Relaxed surfaces of AlSbZnSe (Pca21)

Miller indices refer to the conventional cell with roughly a = 7.3 Å, b = 8.2 Å, c = 6.9 Å. A slab's termination, or an adsorbate's site, needn't be the most stable one. Unless it was free, the lattice is the bulk crystal's, which may come from another functional.

A (010) slab (8 Al, 8 Sb, 8 Se and 8 Zn atoms), relaxed in r2SCAN+rVV10:
32
Lattice="6.8696 0 0 0 7.1987 0 0 0 29.0034" pbc="T T F"
Se 2.693 0.599 7.084
Se 6.128 3 7.084
Zn 0.411 0.984 7.743
Zn 3.846 2.615 7.743
Al 6.789 4.058 9.155
Al 3.354 6.741 9.155
Sb 2.552 4.233 9.252
Sb 5.987 6.565 9.252
Al 6.789 0.476 11.52
Sb 2.556 0.607 11.452
Sb 5.991 2.993 11.452
Al 3.354 3.123 11.52
Zn 0.151 4.253 13.461
Zn 3.586 6.545 13.461
Se 2.659 4.227 13.585
Se 6.094 6.571 13.585
Se 2.659 0.628 15.418
Se 6.094 2.971 15.418
Zn 0.151 0.653 15.543
Zn 3.586 2.946 15.543
Al 6.789 4.076 17.484
Al 3.354 6.722 17.484
Sb 2.556 4.206 17.551
Sb 5.991 6.592 17.551
Al 6.789 0.458 19.848
Sb 2.552 0.634 19.751
Sb 5.987 2.965 19.751
Al 3.354 3.141 19.848
Zn 0.411 4.583 21.26
Zn 3.846 6.215 21.26
Se 2.693 4.198 21.919
Se 6.128 6.6 21.919
